Relaxed structures from a DFT study of TaI4 adsorbed on Al-terminated Al3Ta(110)

They can include metastable forms and reference structures, such as a clean host or a free molecule. Learned potentials proposed many of the starting structures, and made any amorphous part.

A slab (Al66I4Ta19), relaxed in rev-vdW-DF2 with the first 48 atoms held:
89
Lattice="10.8783 0 0 -2.7196 12.8247 0 0 0 25" pbc="T T F"
Al 1.36 2.138 6
Al 4.079 2.138 6
Al 6.799 2.138 6
Al 9.518 2.138 6
Al -1.36 6.412 6
Al 1.36 6.412 6
Al 4.079 6.412 6
Al 6.799 6.412 6
Al -1.36 10.687 6
Al 1.36 10.687 6
Al 4.079 10.687 6
Al 6.799 10.687 6
Al 0 0 7.36
Ta 2.72 0 7.36
Al 5.439 0 7.36
Ta 8.159 0 7.36
Ta 0 4.275 7.36
Al 2.72 4.275 7.36
Ta 5.439 4.275 7.36
Al 8.159 4.275 7.36
Al 0 8.55 7.36
Ta 2.72 8.55 7.36
Al 5.439 8.55 7.36
Ta 8.159 8.55 7.36
Al 1.36 2.138 8.72
Al 4.079 2.138 8.72
Al 6.799 2.138 8.72
Al 9.518 2.138 8.72
Al -1.36 6.412 8.72
Al 1.36 6.412 8.72
Al 4.079 6.412 8.72
Al 6.799 6.412 8.72
Al -1.36 10.687 8.72
Al 1.36 10.687 8.72
Al 4.079 10.687 8.72
Al 6.799 10.687 8.72
Ta 0 0 10.079
Al 2.72 0 10.079
Ta 5.439 0 10.079
Al 8.159 0 10.079
Al 0 4.275 10.079
Ta 2.72 4.275 10.079
Al 5.439 4.275 10.079
Ta 8.159 4.275 10.079
Ta 0 8.55 10.079
Al 2.72 8.55 10.079
Ta 5.439 8.55 10.079
Al 8.159 8.55 10.079
Al 1.364 2.135 11.402
Al 4.082 2.145 11.428
Al 6.793 2.132 11.428
Al 9.521 2.132 11.403
Al 1.358 6.418 11.403
Al 4.085 6.418 11.428
Al 6.796 6.405 11.428
Al 9.514 6.415 11.402
Al -1.36 10.687 11.417
Al 1.357 10.691 11.416
Al 4.079 10.687 11.412
Al 6.801 10.684 11.416
Ta 2.725 0.028 12.78
Ta 8.168 0.003 12.775
Ta 0 4.275 12.764
Ta 2.71 8.547 12.775
Ta 8.154 8.522 12.78
Ta 5.439 4.275 12.865
Al 5.445 0.003 12.995
Al 2.698 4.283 12.966
Al 8.18 4.267 12.967
Al 5.433 8.547 12.996
Al -0.008 8.562 13.003
Al -2.711 12.812 13.003
Al 9.55 2.127 14.038
Al 1.329 6.423 14.038
Al 1.349 2.138 14.062
Al 4.077 2.108 14.139
Al -1.349 6.412 14.062
Al 6.802 6.442 14.139
Al -1.36 10.687 14.058
Al 1.353 10.693 14.059
Al 4.079 10.687 14.058
Al 6.806 10.682 14.059
Al 6.852 2.049 14.174
Al 4.026 6.501 14.174
Ta 5.441 4.275 15.562
I 2.983 3.203 16.641
I 7.899 5.35 16.641
I 6.615 1.907 16.892
I 4.266 6.644 16.892

A slab (Al66I4Ta19), relaxed in rev-vdW-DF2 with the first 48 atoms held:
89
Lattice="10.8783 0 0 -2.7196 12.8247 0 0 0 25" pbc="T T F"
Al 1.36 2.138 6
Al 4.079 2.138 6
Al 6.799 2.138 6
Al 9.518 2.138 6
Al -1.36 6.412 6
Al 1.36 6.412 6
Al 4.079 6.412 6
Al 6.799 6.412 6
Al -1.36 10.687 6
Al 1.36 10.687 6
Al 4.079 10.687 6
Al 6.799 10.687 6
Al 0 0 7.36
Ta 2.72 0 7.36
Al 5.439 0 7.36
Ta 8.159 0 7.36
Ta 0 4.275 7.36
Al 2.72 4.275 7.36
Ta 5.439 4.275 7.36
Al 8.159 4.275 7.36
Al 0 8.55 7.36
Ta 2.72 8.55 7.36
Al 5.439 8.55 7.36
Ta 8.159 8.55 7.36
Al 1.36 2.138 8.72
Al 4.079 2.138 8.72
Al 6.799 2.138 8.72
Al 9.518 2.138 8.72
Al -1.36 6.412 8.72
Al 1.36 6.412 8.72
Al 4.079 6.412 8.72
Al 6.799 6.412 8.72
Al -1.36 10.687 8.72
Al 1.36 10.687 8.72
Al 4.079 10.687 8.72
Al 6.799 10.687 8.72
Ta 0 0 10.079
Al 2.72 0 10.079
Ta 5.439 0 10.079
Al 8.159 0 10.079
Al 0 4.275 10.079
Ta 2.72 4.275 10.079
Al 5.439 4.275 10.079
Ta 8.159 4.275 10.079
Ta 0 8.55 10.079
Al 2.72 8.55 10.079
Ta 5.439 8.55 10.079
Al 8.159 8.55 10.079
Al 1.362 2.137 11.414
Al 4.08 2.138 11.411
Al 6.798 2.138 11.414
Al 9.518 2.137 11.421
Al 1.355 6.41 11.407
Al 4.077 6.407 11.405
Al 6.805 6.406 11.431
Al 9.516 6.419 11.425
Al -1.364 10.692 11.427
Al 1.363 10.693 11.401
Al 4.085 10.69 11.401
Al 6.802 10.682 11.429
Ta -0.005 4.297 12.784
Ta 5.429 4.284 12.77
Ta 2.719 8.55 12.763
Ta 0.011 12.816 12.768
Ta 5.445 12.804 12.789
Ta 8.163 8.548 12.864
Al 0.005 0.002 13.005
Al 5.446 0.009 12.995
Al 2.714 4.271 13.001
Al 8.15 4.269 12.992
Al 5.42 8.545 12.963
Al 0.023 8.556 12.973
Al 4.08 2.138 14.045
Al 4.053 6.407 14.041
Al 1.391 10.698 14.035
Al 1.356 2.142 14.058
Al 6.804 2.134 14.06
Al 9.521 2.141 14.072
Al 1.373 6.414 14.079
Al 9.52 6.359 14.132
Al 4.07 10.685 14.051
Al 6.796 10.701 14.143
Al 6.745 6.332 14.174
Al -1.306 10.783 14.167
Ta 8.253 8.516 15.559
I -0.152 7.452 16.629
I 5.823 9.623 16.66
I 7.066 6.163 16.889
I -1.451 10.884 16.891

A slab (Al66I4Ta19), relaxed in rev-vdW-DF2 with the first 48 atoms held:
89
Lattice="10.8783 0 0 -2.7196 12.8247 0 0 0 25" pbc="T T F"
Al 1.36 2.138 6
Al 4.079 2.138 6
Al 6.799 2.138 6
Al 9.518 2.138 6
Al -1.36 6.412 6
Al 1.36 6.412 6
Al 4.079 6.412 6
Al 6.799 6.412 6
Al -1.36 10.687 6
Al 1.36 10.687 6
Al 4.079 10.687 6
Al 6.799 10.687 6
Al 0 0 7.36
Ta 2.72 0 7.36
Al 5.439 0 7.36
Ta 8.159 0 7.36
Ta 0 4.275 7.36
Al 2.72 4.275 7.36
Ta 5.439 4.275 7.36
Al 8.159 4.275 7.36
Al 0 8.55 7.36
Ta 2.72 8.55 7.36
Al 5.439 8.55 7.36
Ta 8.159 8.55 7.36
Al 1.36 2.138 8.72
Al 4.079 2.138 8.72
Al 6.799 2.138 8.72
Al 9.518 2.138 8.72
Al -1.36 6.412 8.72
Al 1.36 6.412 8.72
Al 4.079 6.412 8.72
Al 6.799 6.412 8.72
Al -1.36 10.687 8.72
Al 1.36 10.687 8.72
Al 4.079 10.687 8.72
Al 6.799 10.687 8.72
Ta 0 0 10.079
Al 2.72 0 10.079
Ta 5.439 0 10.079
Al 8.159 0 10.079
Al 0 4.275 10.079
Ta 2.72 4.275 10.079
Al 5.439 4.275 10.079
Ta 8.159 4.275 10.079
Ta 0 8.55 10.079
Al 2.72 8.55 10.079
Ta 5.439 8.55 10.079
Al 8.159 8.55 10.079
Al 1.356 2.132 11.4
Al 4.084 2.133 11.427
Al 6.795 2.143 11.429
Al 9.513 2.135 11.401
Al -1.357 6.418 11.406
Al 1.365 6.414 11.408
Al 4.082 6.406 11.424
Al 6.793 6.419 11.431
Al -1.361 10.686 11.411
Al 1.357 10.688 11.414
Al 4.08 10.688 11.421
Al 6.8 10.687 11.414
Ta 2.708 0.009 12.767
Ta 8.153 0.021 12.789
Ta 0 4.274 12.762
Ta 2.724 8.528 12.783
Ta 8.168 8.541 12.77
Ta 5.433 4.277 12.863
Al 5.435 -0.001 13.008
Al 2.696 4.268 12.972
Al 8.177 4.279 12.961
Al 0.005 8.553 13.003
Al 5.449 8.558 12.99
Al 8.151 12.815 12.995
Al 1.327 2.126 14.034
Al 9.526 2.14 14.049
Al -1.334 6.416 14.042
Al -1.36 10.687 14.046
Al 6.8 2.13 14.145
Al 1.345 6.41 14.085
Al 4.079 6.472 14.127
Al 1.363 10.683 14.058
Al 4.075 10.684 14.072
Al 6.793 10.691 14.06
Al 4.025 2.04 14.166
Al 6.852 6.49 14.175
Ta 5.317 4.321 15.558
I 2.834 5.382 16.62
I 7.743 3.209 16.663
I 4.142 1.953 16.891
I 6.505 6.672 16.889

A slab (Al66I4Ta19), relaxed in rev-vdW-DF2 with the first 48 atoms held:
89
Lattice="10.8783 0 0 -2.7196 12.8247 0 0 0 25" pbc="T T F"
Al 1.36 2.138 6
Al 4.079 2.138 6
Al 6.799 2.138 6
Al 9.518 2.138 6
Al -1.36 6.412 6
Al 1.36 6.412 6
Al 4.079 6.412 6
Al 6.799 6.412 6
Al -1.36 10.687 6
Al 1.36 10.687 6
Al 4.079 10.687 6
Al 6.799 10.687 6
Al 0 0 7.36
Ta 2.72 0 7.36
Al 5.439 0 7.36
Ta 8.159 0 7.36
Ta 0 4.275 7.36
Al 2.72 4.275 7.36
Ta 5.439 4.275 7.36
Al 8.159 4.275 7.36
Al 0 8.55 7.36
Ta 2.72 8.55 7.36
Al 5.439 8.55 7.36
Ta 8.159 8.55 7.36
Al 1.36 2.138 8.72
Al 4.079 2.138 8.72
Al 6.799 2.138 8.72
Al 9.518 2.138 8.72
Al -1.36 6.412 8.72
Al 1.36 6.412 8.72
Al 4.079 6.412 8.72
Al 6.799 6.412 8.72
Al -1.36 10.687 8.72
Al 1.36 10.687 8.72
Al 4.079 10.687 8.72
Al 6.799 10.687 8.72
Ta 0 0 10.079
Al 2.72 0 10.079
Ta 5.439 0 10.079
Al 8.159 0 10.079
Al 0 4.275 10.079
Ta 2.72 4.275 10.079
Al 5.439 4.275 10.079
Ta 8.159 4.275 10.079
Ta 0 8.55 10.079
Al 2.72 8.55 10.079
Ta 5.439 8.55 10.079
Al 8.159 8.55 10.079
Al 1.363 2.136 11.418
Al 4.079 2.137 11.417
Al 6.796 2.139 11.418
Al 9.518 2.137 11.421
Al -1.358 6.41 11.42
Al 1.36 6.405 11.414
Al 4.078 6.405 11.413
Al 6.797 6.409 11.419
Al -1.358 10.691 11.419
Al 1.361 10.694 11.413
Al 4.079 10.694 11.414
Al 6.797 10.69 11.421
Ta 0.004 4.29 12.794
Ta 5.434 4.296 12.787
Ta 2.719 8.55 12.76
Ta 8.158 8.55 12.85
Ta 0.005 12.804 12.787
Ta 5.436 12.81 12.794
Al 0.033 8.549 12.929
Al 5.405 8.55 12.929
Al 5.44 0.003 13.009
Al 2.719 4.272 13.009
Al 8.159 4.295 12.978
Al 8.159 12.805 12.978
Al 1.358 2.129 14.063
Al 4.079 2.138 14.056
Al 6.801 2.146 14.063
Al 9.518 2.138 14.07
Al -1.302 6.403 14.132
Al 1.385 6.426 14.075
Al 4.055 6.426 14.073
Al 6.737 6.401 14.128
Al -1.297 10.699 14.128
Al 1.384 10.674 14.073
Al 4.054 10.674 14.075
Al 6.741 10.697 14.132
Ta 8.159 8.551 15.598
I 8.134 5.81 16.6
I 8.192 11.292 16.6
I -0.141 8.531 16.763
I 5.58 8.57 16.76

A slab (Al66I4Ta19, net moment 1.1 μB), relaxed in rev-vdW-DF2 with the first 48 atoms held:
89
Lattice="10.8783 0 0 -2.7196 12.8247 0 0 0 25" pbc="T T F"
Al 1.36 2.138 6
Al 4.079 2.138 6
Al 6.799 2.138 6
Al 9.518 2.138 6
Al -1.36 6.412 6
Al 1.36 6.412 6
Al 4.079 6.412 6
Al 6.799 6.412 6
Al -1.36 10.687 6
Al 1.36 10.687 6
Al 4.079 10.687 6
Al 6.799 10.687 6
Al 0 0 7.36
Ta 2.72 0 7.36
Al 5.439 0 7.36
Ta 8.159 0 7.36
Ta 0 4.275 7.36
Al 2.72 4.275 7.36
Ta 5.439 4.275 7.36
Al 8.159 4.275 7.36
Al 0 8.55 7.36
Ta 2.72 8.55 7.36
Al 5.439 8.55 7.36
Ta 8.159 8.55 7.36
Al 1.36 2.138 8.72
Al 4.079 2.138 8.72
Al 6.799 2.138 8.72
Al 9.518 2.138 8.72
Al -1.36 6.412 8.72
Al 1.36 6.412 8.72
Al 4.079 6.412 8.72
Al 6.799 6.412 8.72
Al -1.36 10.687 8.72
Al 1.36 10.687 8.72
Al 4.079 10.687 8.72
Al 6.799 10.687 8.72
Ta 0 0 10.079
Al 2.72 0 10.079
Ta 5.439 0 10.079
Al 8.159 0 10.079
Al 0 4.275 10.079
Ta 2.72 4.275 10.079
Al 5.439 4.275 10.079
Ta 8.159 4.275 10.079
Ta 0 8.55 10.079
Al 2.72 8.55 10.079
Ta 5.439 8.55 10.079
Al 8.159 8.55 10.079
Al 1.356 2.133 11.404
Al 4.077 2.143 11.428
Al 6.8 2.141 11.425
Al 9.521 2.132 11.404
Al -1.36 6.412 11.416
Al 1.361 6.413 11.417
Al 4.079 6.412 11.415
Al 6.797 6.411 11.417
Al -1.363 10.692 11.404
Al 1.357 10.684 11.426
Al 4.081 10.681 11.427
Al 6.802 10.692 11.404
Ta 2.721 -0.001 12.772
Al 5.438 0 12.838
Ta 8.154 0.001 12.771
Ta -0.003 4.275 12.794
Ta 5.439 4.283 12.767
Ta 2.717 8.542 12.767
Ta 8.16 8.55 12.794
Al 10.877 0 13.021
Al 2.72 4.266 13.01
Al 8.156 4.266 13.008
Al 0.001 8.558 13.008
Al 5.436 8.559 13.009
Al 1.352 2.116 14.047
Al 9.526 2.118 14.047
Al -1.371 10.706 14.046
Al 6.804 10.709 14.047
Al 4.106 2.167 14.139
Al 6.768 2.165 14.136
Al 1.367 6.42 14.057
Al 4.078 6.412 14.055
Al 6.789 6.405 14.057
Al 9.517 6.412 14.057
Al 1.389 10.658 14.137
Al 4.05 10.659 14.138
Ta 5.436 0 15.524
I 3.562 1.884 16.825
I 7.314 1.888 16.82
I 0.837 10.938 16.82
I 4.589 10.939 16.825
